Relaxed structures: P-6m2 MoP(10-10) on Fm-3m Rh(111)

3 cells of MoP(10-10) on 5 of Rh(111), with [1-213] along [1-21]; the film is strained by +2.7% and −1.5% in the plane and −0.4% along its normal. The learned potential PET-MAD placed the film on the substrate, for up to three pairs of terminations. DFT then relaxed up to 6 Å on each side of the interface, with the rest of the substrate held and the rest of the film rigid, and the same atoms of each slab alone.

The interface (15 Mo, 15 P and 30 Rh atoms), relaxed in r2SCAN+rVV10:
60
Lattice="0 4.6473 0 -6.7078 -2.3237 0 0 0 38.4" pbc="T T F"
Rh -5.364 -1.55 6.925
Rh -6.706 0.774 6.925
Rh -4.022 0.774 6.925
Rh -1.339 0.774 6.925
Rh -2.681 3.098 6.925
Rh -6.707 -0.777 9.064
Rh -4.024 -0.777 9.064
Rh -5.366 1.547 9.064
Rh -2.682 1.547 9.064
Rh -1.341 3.87 9.064
Rh -6.702 -2.319 11.227
Rh -5.36 0.005 11.227
Rh -2.677 0.005 11.227
Rh -4.019 2.328 11.227
Rh -1.336 2.328 11.227
Rh -5.363 -1.546 13.422
Rh -6.703 0.779 13.427
Rh -4.015 0.782 13.412
Rh -1.339 0.781 13.416
Rh -2.681 3.108 13.412
Rh -4.027 -0.766 15.586
Rh -5.345 1.543 15.582
Rh -2.667 1.568 15.599
Rh -0.001 1.556 15.597
Rh -1.339 3.87 15.578
Rh -2.666 -0.014 17.756
Rh -6.695 2.261 17.751
Rh -4.018 2.306 17.834
Rh -5.332 -0.059 17.881
Rh -1.335 2.283 17.983
P -0.125 1.151 19.629
P -4.625 1.151 19.672
P -2.412 3.478 19.656
Mo -4.627 -1.171 20.648
Mo -2.378 1.146 20.616
Mo -0.161 3.487 20.616
P -1.274 -0.009 22.438
P -5.751 0.003 22.452
P -3.499 2.294 22.452
Mo -3.51 -0.017 23.366
Mo -5.742 2.316 23.362
Mo -1.271 2.313 23.373
P -4.624 1.151 25.222
P -0.152 1.151 25.222
P -2.388 3.475 25.222
Mo -4.626 -1.172 26.151
Mo -2.39 1.151 26.151
Mo -0.154 3.475 26.151
P -5.746 -0.01 28.008
P -1.274 -0.009 28.008
P -3.51 2.314 28.008
Mo -3.511 -0.01 28.925
Mo -5.747 2.313 28.925
Mo -1.275 2.313 28.925
P -4.627 1.153 30.825
P -0.155 1.153 30.825
P -2.391 3.476 30.825
Mo -4.627 -1.171 31.519
Mo -2.391 1.153 31.519
Mo -0.155 3.476 31.519

The strained slab of P-6m2 MoP(10-10) alone (15 Mo and 15 P atoms), relaxed in r2SCAN+rVV10:
30
Lattice="0 4.6473 0 -6.7078 -2.3237 0 0 0 25.6" pbc="T T F"
P -4.621 1.132 6.829
P -0.149 1.131 6.829
P -2.385 3.455 6.829
Mo -4.62 -1.193 7.855
Mo -2.384 1.131 7.855
Mo -0.148 3.454 7.855
P -5.739 -0.031 9.661
P -1.267 -0.031 9.661
P -3.503 2.292 9.661
Mo -3.503 -0.031 10.583
Mo -5.739 2.292 10.583
Mo -1.267 2.293 10.583
P -4.62 1.131 12.435
P -0.148 1.131 12.435
P -2.384 3.455 12.435
Mo -4.622 -1.192 13.364
Mo -2.386 1.131 13.364
Mo -0.15 3.455 13.364
P -5.742 -0.029 15.221
P -1.27 -0.029 15.221
P -3.506 2.294 15.221
Mo -3.507 -0.03 16.138
Mo -5.743 2.293 16.138
Mo -1.271 2.293 16.138
P -4.622 1.133 18.038
P -0.151 1.133 18.038
P -2.387 3.456 18.038
Mo -4.622 -1.191 18.731
Mo -2.386 1.133 18.731
Mo -0.15 3.456 18.731
